Relaxed structures: amorphous SiO2/HfO2 with an oxide layer of 75% Sc and 25% Hg

Each slab has the added oxide between SiO2 below and HfO2 above. Learned potentials melted, quenched and relaxed it. DFT then relaxed only its middle, for up to 12 steps.

A slab (Hf24Hg2O107Sc6Si24), relaxed in r2SCAN:
163
Lattice="10.5 0 0 0 10.5 0 0 0 29" pbc="T T F"
O 2.804 2.815 5.332
O 8.186 3.61 5.313
O 4.209 0.537 5.543
O 5.684 2.677 5.479
O 9.304 6.249 5.57
O 7.726 0.898 5.697
O 0.268 4.088 5.653
O 0.856 7.983 5.755
Si 4.201 2.12 5.905
Si 7.235 2.443 5.988
Si 9.264 4.665 5.987
O 8.827 8.846 5.996
O 6.186 9.282 5.976
O 3.549 8.567 6.063
Si 1.425 3.113 6.224
Si 9.853 7.605 6.306
Si 4.667 9.713 6.364
Si 7.643 9.903 6.389
O 0.707 1.694 6.617
Si 2.077 8.446 6.738
O 1.689 9.894 7.343
O 4.124 2.274 7.511
O 8.797 4.752 7.541
O 7.365 2.613 7.61
O 1.978 3.761 7.609
Si 0.971 0.713 7.9
O 10.065 7.369 7.932
O 2.145 7.383 7.971
O 4.688 10.034 7.952
O 7.71 10.076 7.999
Si 2.926 2.761 8.478
Si 7.881 3.848 8.528
O 10.11 0.345 8.663
O 1.993 1.491 8.908
Si 0.854 7.152 8.935
O 6.589 4.675 9.024
Si 8.643 10.417 9.276
O 0.816 5.684 9.556
Si 4.569 9.968 9.566
O 3.729 3.349 9.754
O 8.851 3.689 9.811
O 6.859 7.059 10.023
O 4.54 0.972 10.08
O 8.06 1.159 10.125
O 0.813 8.267 10.109
O 3.186 9.294 10.055
O 8.458 9.153 10.325
Si 6.432 5.552 10.368
O 5.81 9.319 10.37
Si 4.6 2.402 10.761
O 1.175 3.347 10.773
O 4.909 5.36 10.831
Si 7.076 8.434 10.829
Si 1.791 9.295 10.889
Si 1.014 4.918 10.958
O 6.155 2.696 11.091
O 1.126 0.212 11.217
Si 8.786 4.189 11.361
Si 7.455 1.76 11.502
O 7.472 5.113 11.545
O 2.302 5.59 11.685
O 10.101 5.038 11.809
Sc 1.728 1.929 11.904
Si 3.888 5.754 12.009
O 3.728 2.334 12.135
O 8.559 2.791 12.17
O 4.259 7.312 12.223
O 2.073 8.69 12.374
O 7.041 0.631 12.538
O 7.106 8.062 12.451
Si 3.446 8.337 13.166
O 4.206 4.885 13.318
O 4.279 9.623 13.577
O 1.728 2.663 13.837
Sc 5.825 0.259 13.994
Si 7.036 7.726 14.039
Hf 3.712 3.185 14.2
O 2.791 7.437 14.383
O 5.117 1.942 14.615
O 5.508 7.107 14.609
Hg 0.74 8.154 14.593
O 8.108 6.768 14.708
Hg 9.534 10.008 14.743
O 7.039 9.167 14.842
O 9.055 1.525 14.874
Sc 0.266 2.615 15.266
O 9.35 3.915 15.898
O 3.723 4.303 15.868
Hf 3.513 6.257 15.934
O 5.109 7.778 15.874
O 6.728 4.07 16.067
Hf 7.903 2.407 16.326
Sc 8.282 5.518 16.276
O 1.301 1.542 16.436
O 6.804 0.598 16.611
O 1.828 6.716 16.779
Hf 6.369 9.137 16.896
O 9.399 1.89 17.675
Hf 5.514 4.263 17.734
O 4.417 6.004 17.744
O 9.667 6.36 17.66
O 4.788 9.757 17.849
O 4.432 2.593 17.944
O 1.952 9.426 17.866
O 9.92 9.472 17.867
Hf 0.737 0.605 18.039
Hf 0.702 7.774 18.093
O 7.201 5.513 18.177
O 7.019 2.822 18.301
O 7.432 8.408 18.345
Sc 5.685 1.118 18.444
O 2.178 4.437 19.274
O 2.111 1 19.361
Hf 8.678 5.989 19.355
Hf 3.402 9.487 19.407
O 7.375 0.606 19.53
Hf 8.6 2.307 19.472
Sc 3.14 2.74 19.522
Hf 3.342 6 19.512
Hf 8.642 9.541 19.464
O 1.982 7.53 19.552
O 9.415 4.207 19.83
O 9.932 0.73 19.911
O 4.759 4.38 19.895
O 9.733 7.749 19.91
O 4.558 0.666 20.001
O 4.506 7.844 19.968
O 3.399 2.502 21.582
O 8.65 2.51 21.585
O 3.405 6.008 21.581
O 8.653 6.007 21.587
O 3.403 9.514 21.586
O 8.654 9.507 21.586
O 0.678 2.508 21.782
O 5.928 2.506 21.779
O 0.681 6.006 21.775
O 5.931 6.008 21.783
O 0.68 9.507 21.784
O 5.932 9.508 21.777
Hf 4.813 0.756 22.07
Hf 10.066 0.757 22.07
Hf 4.817 4.257 22.065
Hf 10.064 4.257 22.07
Hf 4.818 7.759 22.067
Hf 10.066 7.756 22.07
Hf 2.151 2.506 23.169
Hf 7.399 2.506 23.169
Hf 2.152 6.005 23.165
Hf 7.403 6.006 23.173
Hf 2.152 9.507 23.171
Hf 7.401 9.507 23.169
O 3.445 0.758 23.545
O 8.693 0.759 23.541
O 3.446 4.256 23.535
O 8.696 4.259 23.545
O 3.446 7.759 23.537
O 8.697 7.757 23.543
O 1.003 0.758 23.597
O 6.252 0.756 23.596
O 1.005 4.26 23.595
O 6.254 4.257 23.594
O 1.005 7.754 23.596
O 6.255 7.761 23.597

A slab (Hf24Hg2O107Sc6Si24), relaxed in r2SCAN:
163
Lattice="10.5 0 0 0 10.5 0 0 0 29" pbc="T T F"
O 7.322 1.73 5.362
O 6.641 9.567 5.442
O 9.236 10.458 5.471
O 7.495 7.1 5.628
O 0.609 8.67 5.587
O 7.77 4.581 5.68
O 1.306 0.767 5.83
Si 7.697 0.242 5.914
O 10.034 6.24 5.893
O 4.83 7.526 6.03
O 2.22 6.694 6.087
Si 0.179 10.134 6.125
Si 6.352 8.117 6.174
O 3.028 2.708 6.301
Si 7.357 3.101 6.269
Si 8.454 5.959 6.27
O 4.219 4.967 6.39
Si 0.727 7.261 6.388
Si 3.73 6.478 6.654
O 5.844 3.1 6.886
Si 1.938 1.7 7.003
Si 4.263 3.494 7.057
O 8.655 2.882 7.197
O 7.672 0.173 7.548
O 0.671 2.4 7.803
O 6.643 8.289 7.757
O 0.143 10.117 7.755
O 8.443 6.073 7.903
O 0.541 7.594 7.988
O 2.887 0.908 8.089
O 3.634 6.554 8.252
Si 9.725 2.888 8.385
O 3.903 3.24 8.649
Si 7.491 9.409 8.557
Si 0.024 8.908 8.836
O 10.012 4.357 9.019
O 8.903 8.79 9.025
Si 3.539 1.775 9.326
Si 9.011 5.583 9.307
O 4.225 8.864 9.414
Si 3.404 7.513 9.509
O 9.135 2.033 9.636
O 4.828 0.918 9.789
O 6.698 9.741 9.896
O 7.626 5.198 10.067
O 0.844 9.169 10.145
Si 5.152 9.922 10.285
O 9.875 6.458 10.355
O 2.679 1.934 10.682
O 2.616 7.162 10.775
Si 8.73 2.052 11.219
O 7.479 3.116 11.545
Si 7.48 4.726 11.59
O 8.225 0.642 11.688
O 5.134 9.584 11.841
Si 10.211 6.022 11.892
O 7.384 7.826 11.934
Sc 1.456 8.547 11.936
O 0.807 4.829 12.034
O 9.976 2.562 12.1
Si 2.7 1.426 12.256
O 8.825 5.217 12.448
O 6.281 5.463 12.39
O 2.238 10.389 12.441
Sc 7.302 9.7 12.532
O 0.035 7.327 12.727
Si 0.548 3.461 12.904
O 4.162 1.248 12.959
O 1.886 2.579 13.049
Si 6.665 6.951 13.036
O 2.683 8.065 13.482
Hg 5.71 2.355 13.643
Sc 4.157 9.543 13.663
O 5.465 7.716 13.846
O 8.58 9.546 14.196
O 7.668 6.724 14.342
O 6.187 10.338 14.324
O 10.494 3.927 14.369
O 7.091 3.534 14.634
Sc 8.563 4.862 14.661
Si 2.191 7.803 15.032
Si 7.535 10.233 15.277
O 4.872 5.413 15.442
O 2.147 6.228 15.432
Sc 9.365 7.897 15.447
O 0.729 8.411 15.396
O 3.419 8.716 15.701
Hf 5.851 6.991 15.821
O 4.666 2.286 15.886
O 9.752 5.843 15.933
O 7.984 1.126 15.965
Hf 1.077 4.732 16.147
Hf 5.766 3.855 16.276
O 2.039 3.084 16.405
O 7.533 9.004 16.386
O 7.198 5.592 16.523
Hf 3.363 2.068 17.465
O 9.836 3.739 17.511
O 5.042 7.6 17.536
O 2.206 0.386 17.561
O 4.742 0.322 17.739
O 9.968 0.297 17.704
Hf 8.7 1.947 17.682
O 9.201 7.515 17.679
Sc 3.459 9.297 17.75
O 7.13 3.336 17.935
O 4.491 3.87 17.904
Hf 8.731 5.587 17.987
O 1.384 5.212 18.167
Hf 8.625 9.318 18.396
O 7.57 0.685 18.714
Hg 1.403 7.087 19.041
O 7.038 5.744 19.15
O 1.929 9.029 19.142
Hf 0.885 0.314 19.181
O 1.937 2.263 19.217
Hf 5.782 0.192 19.404
Hf 0.551 3.707 19.381
Hf 5.753 3.989 19.404
Hf 5.7 7.282 19.407
O 7.017 8.833 19.423
O 9.803 2.111 19.67
O 4.964 2.074 19.82
O 9.722 5.333 19.771
O 4.521 9.053 19.796
O 4.574 5.613 19.898
O 9.889 9.34 19.863
O 0.558 0.329 21.497
O 5.807 0.329 21.487
O 0.557 3.827 21.494
O 5.805 3.832 21.487
O 0.559 7.332 21.493
O 5.806 7.328 21.485
O 3.279 0.332 21.68
O 8.532 0.329 21.687
O 3.276 3.829 21.679
O 8.531 3.831 21.686
O 3.28 7.33 21.686
O 8.529 7.333 21.681
Hf 4.396 2.082 21.966
Hf 9.648 2.081 21.979
Hf 4.393 5.579 21.968
Hf 9.644 5.583 21.972
Hf 4.396 9.082 21.966
Hf 9.648 9.08 21.977
Hf 1.814 0.329 23.078
Hf 7.06 0.328 23.073
Hf 1.81 3.828 23.076
Hf 7.057 3.829 23.073
Hf 1.81 7.329 23.077
Hf 7.057 7.329 23.072
O 5.764 2.082 23.44
O 0.512 5.584 23.445
O 5.76 5.58 23.444
O 5.764 9.081 23.441
O 0.515 2.081 23.454
O 2.959 2.08 23.495
O 8.204 2.08 23.499
O 2.954 5.576 23.497
O 8.202 5.582 23.496
O 0.518 9.079 23.452
O 2.96 9.083 23.496
O 8.206 9.078 23.5

A slab (Hf24Hg2O107Sc6Si24), relaxed in r2SCAN:
163
Lattice="10.5 0 0 0 10.5 0 0 0 29" pbc="T T F"
O 9.89 1.242 5.326
O 2.17 0.05 5.367
O 4.675 0.869 5.392
O 7.197 1.579 5.569
O 4.207 8.718 5.729
O 5.341 3.475 5.847
Si 0.76 0.581 6.019
Si 3.661 10.243 5.997
Si 5.706 1.906 6.112
O 4.379 6.017 6.106
O 2.787 3.875 6.209
Si 8.631 1.666 6.319
Si 4.265 4.461 6.561
Si 4.683 7.5 6.719
O 0.191 9.733 6.726
O 1.183 1.843 6.945
O 8.65 3.185 6.909
O 0.354 4.46 6.877
O 6.298 7.531 6.981
Si 1.56 3.396 7.156
O 8.454 5.859 7.283
Si 9.352 4.511 7.512
O 8.646 0.603 7.562
O 3.704 10.429 7.622
O 5.608 1.663 7.729
Si 7.62 7.162 7.868
O 8.622 8.437 7.865
Si 9.533 9.768 7.869
O 3.813 7.754 8.075
O 4.452 4.374 8.185
Si 4.726 0.668 8.652
O 2.054 3.38 8.701
O 9.582 4.357 9.108
O 2.523 5.809 9.2
Si 3.21 4.363 9.275
O 10.174 10.067 9.309
O 7.63 6.493 9.428
Si 3.115 7.28 9.421
O 5.674 10.163 9.494
O 3.785 1.52 9.662
O 1.815 8.165 9.749
Si 8.938 5.608 10.052
O 10.133 6.687 10.1
O 4.27 7.287 10.548
O 1.733 0.233 10.813
O 3.623 4.157 10.831
Si 0.754 7.547 10.845
Si 0.162 10.298 10.823
Si 3.09 1.033 11.042
Si 5.884 10.232 11.098
O 7.089 0.674 11.512
O 8.661 5.017 11.534
O 0.04 8.849 11.537
O 9.734 0.857 11.599
O 4.425 0.268 11.678
O 6.064 8.78 11.781
O 1.574 6.821 11.987
Si 4.842 7.671 11.995
O 2.737 2.146 12.133
Si 3.25 3.666 12.339
Si 8.366 1.103 12.454
O 8.164 2.686 12.656
O 5.515 6.494 12.806
O 3.688 8.454 12.85
Si 8.632 4.205 12.96
O 2.093 4.421 13.153
O 4.565 3.654 13.29
O 10.073 4.074 13.718
Sc 1.739 7.837 13.673
O 8.35 0.258 13.822
O 7.586 4.914 13.969
O 1.011 9.667 14.019
Hg 4.3 10.197 13.968
Hf 5.578 5.057 14.215
Si 0.966 4.7 14.284
O 0.609 6.272 14.538
Hg 6.672 8.703 14.517
O 8.629 8.134 14.779
O 3.872 5.977 14.968
Sc 9.803 9.869 15.034
O 3.562 1.146 15.231
O 2.898 8.4 15.32
O 1.482 4.139 15.736
Sc 2.075 10.246 15.692
Sc 9.53 6.752 15.856
O 5.467 4.142 16.021
Si 3.798 7.218 15.983
O 5.348 7.861 16.046
O 0.43 0.696 16.144
Sc 3.687 2.962 16.092
O 0.195 8.317 16.216
O 8.005 5.858 17.295
O 2.944 6.905 17.358
O 2.282 2.625 17.621
O 4.777 2.464 17.723
O 0.088 6.176 17.697
O 2.203 9.835 17.699
O 7.461 9.885 17.675
O 7.375 2.679 17.82
O 10.181 2.754 17.845
Hf 0.962 4.292 17.856
Hf 6.442 4.556 17.893
O 4.919 9.901 17.881
O 5.348 6.275 18.012
Sc 6.148 8.211 18.037
Hf 1.009 8.095 18.121
Hf 0.853 1.017 18.183
Hf 6.267 0.983 18.242
O 10.268 9.759 18.23
O 2.518 4.657 19.091
Hf 8.961 6.174 19.228
Hf 3.597 2.746 19.341
Hf 3.798 6.331 19.293
O 7.747 7.857 19.285
Hf 8.786 2.76 19.363
Hf 8.7 9.672 19.376
Hf 3.564 9.782 19.351
O 7.717 4.567 19.542
O 2.418 1.031 19.586
O 2.467 8 19.565
O 7.66 0.964 19.696
O 4.99 4.398 19.695
O 10.281 4.487 19.701
O 4.967 1.063 19.841
O 10.171 1.144 19.834
O 10.246 7.829 19.765
O 4.981 8.094 19.783
O 9.083 2.747 21.445
O 3.832 2.753 21.449
O 9.076 6.257 21.446
O 3.823 9.76 21.45
O 9.073 9.757 21.443
O 3.825 6.262 21.453
O 1.11 2.754 21.637
O 6.359 2.755 21.637
O 1.103 6.256 21.644
O 6.351 6.257 21.647
O 1.101 9.758 21.644
O 6.351 9.756 21.645
Hf 5.238 1.007 21.932
Hf 10.488 1.006 21.929
Hf 5.243 4.504 21.933
Hf 10.494 4.502 21.928
Hf 5.236 8.008 21.938
Hf 10.488 8.007 21.93
Hf 2.575 2.754 23.031
Hf 7.827 2.752 23.028
Hf 2.574 6.257 23.035
Hf 7.826 6.255 23.03
Hf 2.571 9.758 23.034
Hf 7.824 9.755 23.03
O 3.866 1.007 23.406
O 9.117 1.001 23.403
O 3.87 4.505 23.402
O 9.121 4.501 23.396
O 3.865 8.012 23.41
O 9.117 8.007 23.401
O 1.424 1.01 23.459
O 6.676 1.008 23.458
O 1.43 4.504 23.457
O 6.682 4.503 23.458
O 1.424 8.007 23.457
O 6.677 8.006 23.46

A slab (Hf24Hg2O107Sc6Si24), relaxed in r2SCAN:
163
Lattice="10.5 0 0 0 10.5 0 0 0 29" pbc="T T F"
O 2.688 8.373 5.359
O 5.634 8.903 5.398
O 8.114 7.74 5.456
O 8.917 5.226 5.691
O 0.233 7.231 5.68
O 9.83 2.774 5.903
O 2.514 5.866 6.028
O 7.098 3.295 6.107
Si 9.237 6.753 6.119
Si 4.132 8.754 6.06
O 1.936 1.716 6.179
Si 1.753 7.309 6.206
Si 7.04 8.724 6.202
O 4.945 4.82 6.349
O 4.581 2.198 6.368
Si 8.638 3.799 6.404
O 7.721 10.191 6.422
Si 0.407 1.832 6.73
O 3.812 10.216 6.668
O 10.269 0.332 6.775
Si 5.612 3.394 6.772
Si 3.354 1.25 6.88
Si 3.883 5.871 6.924
O 4.424 7.41 6.948
Si 8.854 0.055 7.534
O 9.16 6.843 7.741
O 6.888 8.104 7.724
O 1.863 7.658 7.825
O 8.757 3.938 8.031
O 0.353 2.418 8.269
O 3.043 1.366 8.448
O 8.46 1.379 8.384
O 5.71 3.415 8.377
O 3.432 5.638 8.479
Si 8.254 7.881 8.596
O 9.001 9.326 8.579
Si 9.342 2.672 8.862
Si 2.546 6.866 9.104
O 5.883 5.962 9.601
Si 5.782 4.349 9.693
O 3.652 7.693 9.908
Si 2.609 1.457 10.012
O 1.401 6.254 10.101
O 8.53 7.556 10.157
O 1.716 2.781 10.342
O 9.528 2.831 10.443
O 1.784 0.149 10.522
O 4.425 4.021 10.471
Si 5.075 7.128 10.505
O 7.03 3.705 10.552
O 6.016 8.397 10.59
O 3.795 1.666 11.132
Si 0.421 2.897 11.297
Si 9.223 8.124 11.531
Si 0.904 5.953 11.631
O 10.246 9.432 11.577
O 7.285 1.146 11.804
Si 7.04 2.738 11.84
Si 4.184 3.113 11.77
O 0.484 4.384 11.938
O 4.687 6.338 11.896
Sc 6.195 9.808 11.918
Si 0.937 10.489 11.918
O 10.112 6.843 11.988
O 0.402 1.551 12.254
O 4.306 9.679 12.352
O 7.965 8.559 12.474
O 5.578 2.906 12.573
O 2.113 6.346 12.638
O 3.283 4.059 12.722
Si 3.582 5.697 12.919
O 8.044 3.195 13.082
O 1.834 10.046 13.233
Si 3.462 9.944 13.679
O 6.49 10.217 13.981
Sc 7.663 1.295 14.094
Hg 7.308 4.621 14.341
O 4.16 5.903 14.377
Sc 7.984 8.766 14.476
O 3.901 0.75 14.561
O 9.516 7.675 14.602
O 9.118 0.063 14.658
O 3.99 8.82 14.821
Hg 1.286 3.751 15.256
O 1.692 5.694 15.742
O 6.595 5.81 15.741
Sc 4.907 7.12 15.665
O 6.707 1.634 15.811
Hf 5.3 10.377 15.769
O 1.069 1.853 15.939
O 6.443 8.53 15.948
Hf 0.119 0.111 15.982
Hf 10.475 6.823 16.02
O 9.389 5.201 16.055
O 0.987 8.82 16.185
O 3.244 3.562 17.252
Sc 7.869 5.491 17.32
O 9.169 0.321 17.426
O 3.668 7.174 17.391
O 3.84 10.181 17.383
O 8.941 7.389 17.477
O 6.387 10.375 17.634
O 1.27 0.23 17.828
Hf 7.369 1.674 17.833
O 8.251 3.513 17.777
Hf 2.489 5.307 17.752
Hf 2.205 8.858 17.899
O 1.037 6.862 18.022
Hf 2.077 2.162 18.105
Sc 7.21 8.564 18.058
O 0.945 4.053 18.296
O 6.361 6.653 18.262
O 5.882 1.866 19.03
Hf 4.84 0.178 19.171
Hf 9.713 3.522 19.214
Hf 10.139 0.163 19.259
Hf 4.708 7.18 19.266
Hf 9.962 7.318 19.255
O 0.708 8.925 19.381
O 3.243 1.53 19.548
O 0.551 1.95 19.477
O 8.994 5.441 19.522
O 5.841 8.863 19.509
O 8.586 1.719 19.622
O 3.347 5.605 19.563
O 3.328 8.777 19.624
O 8.654 8.906 19.611
O 4.538 0.102 21.315
O 9.788 0.103 21.314
O 4.534 3.612 21.312
O 9.785 3.604 21.314
O 4.54 7.104 21.312
O 9.789 7.106 21.311
O 2.012 0.105 21.509
O 7.262 0.104 21.506
O 2.009 3.605 21.509
O 7.259 3.605 21.508
O 2.015 7.107 21.503
O 7.264 7.106 21.511
Hf 3.125 1.856 21.798
Hf 8.376 1.855 21.798
Hf 3.127 5.356 21.796
Hf 8.376 5.355 21.797
Hf 3.131 8.856 21.798
Hf 8.38 8.855 21.799
Hf 0.543 0.103 22.897
Hf 5.796 0.103 22.896
Hf 0.539 3.604 22.898
Hf 5.788 3.605 22.895
Hf 0.546 7.105 22.893
Hf 5.793 7.105 22.898
O 1.688 1.854 23.325
O 4.499 1.861 23.267
O 6.939 1.853 23.321
O 9.748 1.856 23.271
O 1.689 5.356 23.319
O 4.496 5.358 23.272
O 6.938 5.354 23.322
O 9.749 5.358 23.268
O 1.695 8.854 23.321
O 4.504 8.854 23.272
O 6.945 8.857 23.323
O 9.755 8.857 23.271

A slab (Hf24Hg2O107Sc6Si24), relaxed in r2SCAN:
163
Lattice="10.5 0 0 0 10.5 0 0 0 29" pbc="T T F"
O 8.064 9.692 5.282
O 6.904 7.275 5.524
O 8.141 2.042 5.723
O 1.685 6.778 5.793
O 9.667 7.594 5.798
O 1.143 9.414 5.787
O 4.306 6.373 5.92
Si 8.178 8.204 5.987
O 1.596 1.596 6.101
O 2.412 4.269 6.161
Si 8.206 0.493 6.277
Si 0.683 7.931 6.321
Si 2.838 5.842 6.447
O 10.346 3.455 6.476
Si 5.647 7.048 6.576
Si 0.858 0.258 6.669
Si 1.409 3.101 6.734
O 9.749 0.4 6.791
Si 8.802 3.103 6.8
O 8.108 4.556 6.975
O 5.395 8.51 7.305
O 6.993 0.261 7.372
O 7.948 8.412 7.608
O 6.148 6.028 7.724
O 2.857 6.079 8.041
O 0.767 7.976 7.951
Si 6.639 9.309 8.04
O 8.52 2.298 8.197
O 1.36 10.481 8.192
O 1.627 2.932 8.321
Si 7.375 5.182 8.292
Si 0.899 9.18 9.042
O 6.852 3.969 9.226
O 8.356 6.035 9.283
Si 7.823 2.716 9.586
O 3.61 4.063 9.569
Si 3.093 5.622 9.565
O 6.367 9.503 9.591
Si 2.554 2.82 9.669
O 9.915 9.517 9.674
O 3.359 1.45 10.068
O 6.93 1.538 10.185
O 1.878 8.821 10.249
O 1.691 5.62 10.402
O 4.117 6.572 10.354
O 8.987 3.133 10.623
Si 6.652 0.072 10.766
Si 8.039 6.475 10.827
O 6.544 7.037 10.91
O 1.613 3.097 10.973
Si 9.366 9.215 11.172
O 9.065 7.629 11.303
O 8 10.05 11.545
O 5.268 0.205 11.612
Si 3.773 0.93 11.575
Si 1.474 4.579 11.64
Si 5.153 6.596 11.601
Si 1.692 9.113 11.844
O 8.072 5.239 11.872
Si 9.055 3.968 12.011
O 0.131 9.579 12.143
O 10.492 4.689 12.233
O 2.704 10.344 12.165
O 5.222 5.209 12.408
O 3.828 2.148 12.623
O 1.969 7.758 12.64
O 4.803 7.81 12.643
O 2.441 4.87 12.907
O 8.801 2.987 13.233
Sc 4.271 3.888 13.427
Sc 1.92 6.694 14.186
Si 4.895 8.008 14.238
Hg 5.11 0.694 14.474
O 5.784 2.634 14.484
O 4.139 9.371 14.741
Sc 9.769 2.549 14.844
O 6.404 7.914 14.806
O 3.997 6.729 14.881
O 0.841 1.28 15.256
O 1.531 8.249 15.274
O 3.266 4.344 15.393
O 0.403 4.045 15.661
Hg 7.61 9.78 15.677
O 8.316 1.564 15.912
O 8.336 4.57 15.882
Hf 1.871 10.028 15.94
O 3.285 1.17 15.989
O 5.681 4.981 15.991
Hf 6.878 3.152 16.08
Si 4.153 5.541 16.122
Sc 7.352 6.462 16.096
O 8.778 7.872 16.126
Hf 2.046 2.822 16.161
O 3.471 6.245 17.393
O 5.803 2.345 17.502
Hf 9.845 4.589 17.502
O 6.047 7.069 17.511
O 0.498 9.881 17.535
O 3.049 9.738 17.596
O 0.531 2.677 17.702
O 0.445 6.361 17.671
O 5.606 9.926 17.718
O 3.124 2.898 17.814
O 8.468 9.93 17.836
Hf 4.223 1.046 18.003
Hf 9.504 7.992 18.042
O 8.41 3.136 18.089
O 8.412 6.044 18.064
Sc 4.367 8.137 18.05
Hf 9.391 1.229 18.216
Sc 6.726 2.76 19.35
Hf 1.761 6.258 19.278
Hf 6.786 6.466 19.289
Hf 1.664 9.757 19.279
Hf 6.907 9.873 19.293
O 2.747 1.015 19.443
Hf 1.779 2.944 19.386
O 2.8 8.005 19.395
O 8.056 8.13 19.479
O 7.976 1.106 19.588
O 0.191 4.528 19.566
O 5.996 4.646 19.645
O 0.195 1.013 19.729
O 5.422 1.078 19.75
O 2.757 4.645 19.675
O 0.271 8.155 19.701
O 5.498 8.111 19.772
O 1.395 2.848 21.401
O 6.65 2.845 21.409
O 1.399 6.344 21.4
O 6.65 6.338 21.405
O 1.395 9.841 21.4
O 6.644 9.847 21.407
O 4.12 2.844 21.594
O 9.371 2.848 21.605
O 4.123 6.344 21.602
O 9.371 6.348 21.597
O 4.119 9.847 21.602
O 9.365 9.844 21.592
Hf 5.235 1.096 21.892
Hf 10.48 1.094 21.88
Hf 5.237 4.593 21.888
Hf 10.486 4.598 21.886
Hf 5.233 8.095 21.888
Hf 10.484 8.098 21.882
Hf 2.647 2.844 22.984
Hf 7.899 2.845 22.995
Hf 2.647 6.343 22.988
Hf 7.9 6.344 22.99
Hf 2.644 9.844 22.987
Hf 7.898 9.844 22.989
O 1.348 1.094 23.353
O 3.789 1.099 23.413
O 6.601 1.098 23.368
O 9.043 1.09 23.408
O 1.349 4.599 23.363
O 3.791 4.59 23.407
O 6.601 4.594 23.366
O 9.045 4.599 23.413
O 1.352 8.096 23.357
O 3.793 8.094 23.413
O 6.604 8.094 23.359
O 9.046 8.097 23.41

A slab (Hf24Hg2O107Sc6Si24), relaxed in r2SCAN:
163
Lattice="10.5 0 0 0 10.5 0 0 0 29" pbc="T T F"
O 3.106 8.949 5.324
O 0.48 10.253 5.353
O 5.95 8.423 5.476
O 4.925 0.256 5.805
O 8.492 9.428 5.912
Si 4.584 9.181 6.002
Si 1.683 9.349 6.047
O 8.967 1.576 6.054
Si 9.61 0.079 6.232
O 7.892 6.78 6.15
Si 7.364 8.308 6.32
O 0.907 7.991 6.441
O 6.48 2.259 6.568
O 8.209 4.13 6.744
O 10.202 5.732 6.863
Si 5.309 1.259 7.009
Si 8.014 2.541 6.976
Si 8.597 5.654 7.094
O 3.987 2.076 7.377
O 2.145 10.183 7.359
Si 0.682 6.831 7.519
O 4.511 8.769 7.596
O 10.131 0.107 7.789
O 2.105 6.207 7.891
O 7.072 8.589 7.903
O 5.833 0.377 8.272
O 1.533 2.036 8.337
Si 1.116 0.447 8.352
O 8.243 2.182 8.548
Si 5.747 9.278 8.542
Si 3.064 2.583 8.575
O 3.358 4.165 8.643
O 8.265 6.064 8.644
O 0.012 7.313 8.924
Si 2.675 5.5 9.21
Si 9.276 6.674 9.795
O 0.826 0.262 9.947
O 3.548 1.86 9.924
O 3.448 6.714 10.019
O 5.726 8.78 10.047
Si 7.705 2.123 10.079
O 6.126 2.017 10.421
O 1.96 4.777 10.545
O 8.685 0.956 10.714
O 9.832 5.411 10.72
O 8.735 7.847 10.712
O 8.063 3.537 10.774
Si 10.315 1.091 10.946
O 0.049 2.728 11.038
Si 4.643 2.208 11.057
Si 9.494 3.977 11.353
Si 3.165 7.315 11.538
O 4.29 3.75 11.622
O 1.863 8.273 11.69
Si 5.945 8.575 11.653
Si 2.813 4.502 11.922
O 4.377 8.254 12.082
Hg 9.92 8.781 12.179
O 6.502 9.939 12.237
O 4.268 1.304 12.307
O 6.725 7.294 12.31
O 0.227 0.459 12.367
Hg 2.639 10.154 12.415
O 3.143 5.991 12.528
O 2.135 3.559 13.033
O 9.422 3.907 12.988
Sc 7.522 0.179 13.72
Sc 0.513 2.247 13.829
Si 7.386 7.32 13.831
Sc 3.93 2.597 13.914
O 8.252 8.721 13.945
O 2.317 1.145 13.987
O 8.555 6.146 13.988
O 9.211 1.254 14.221
O 6.018 1.444 14.24
Si 9.022 4.656 14.438
O 6.141 7.164 14.857
O 4.277 4.507 15.078
O 10.448 4.252 15.167
Sc 4.257 6.54 15.254
O 2.653 7.777 15.257
O 7.879 4.07 15.413
O 0.546 9.336 15.546
Sc 2.397 0.448 15.868
Sc 9.643 0.45 15.937
O 0.772 1.798 15.904
O 3.862 2.098 15.866
Hf 5.584 0.95 16.053
O 7.545 10.364 16.082
Si 1.409 8.086 16.217
O 4.201 9.941 16.155
Hf 4.25 3.995 17.045
Hf 0.372 3.523 17.062
O 1.006 6.797 17.127
O 9.113 2.193 17.229
O 6.037 2.595 17.18
O 3.764 6.057 17.226
Hf 7.658 3.89 17.397
O 1.837 9.139 17.588
O 2.286 3.765 17.658
O 6.033 5.06 17.676
O 2.716 0.854 17.832
O 9.425 4.828 17.771
Hf 7.53 9.371 17.903
O 9.736 10.131 17.934
O 5.815 0.215 18
O 8.531 7.722 18
O 5.859 8.256 18.182
Hf 4.04 9.574 18.217
Si 0.562 9.412 18.668
Hf 2.359 6.438 18.896
O 0.484 2.618 19.022
O 4.29 2.899 19.068
Hf 9.485 6.416 19.128
Hf 5.661 6.46 19.104
Hf 9.326 1.484 19.181
O 3.611 7.946 19.243
Hf 5.877 1.743 19.292
Hf 2.457 2.046 19.288
O 7.676 2.737 19.277
O 0.42 8.011 19.405
O 7.745 0.072 19.612
O 0.789 0.155 19.697
O 0.748 5.436 19.684
O 4.039 5.427 19.708
O 7.584 5.722 19.676
O 4.147 0.351 19.789
O 2.385 1.405 21.326
O 5.886 1.404 21.33
O 9.386 1.406 21.33
O 2.387 6.657 21.335
O 5.886 6.652 21.333
O 9.39 6.657 21.332
O 2.39 4.129 21.525
O 5.888 4.126 21.526
O 9.389 4.129 21.53
O 2.389 9.377 21.528
O 5.889 9.376 21.524
O 9.388 9.377 21.526
Hf 0.639 5.244 21.817
Hf 4.139 5.243 21.815
Hf 7.639 5.241 21.814
Hf 0.638 10.492 21.811
Hf 4.14 10.49 21.81
Hf 7.64 10.492 21.813
Hf 2.389 2.654 22.912
Hf 5.888 2.654 22.916
Hf 9.389 2.654 22.916
Hf 2.388 7.907 22.92
Hf 5.888 7.905 22.916
Hf 9.388 7.906 22.917
O 0.638 1.359 23.283
O 4.138 1.358 23.281
O 7.639 1.358 23.287
O 0.641 3.799 23.34
O 4.138 3.8 23.34
O 7.637 3.8 23.342
O 0.637 6.611 23.291
O 4.14 6.609 23.288
O 7.639 6.609 23.286
O 0.638 9.053 23.339
O 4.14 9.051 23.34
O 7.637 9.051 23.341
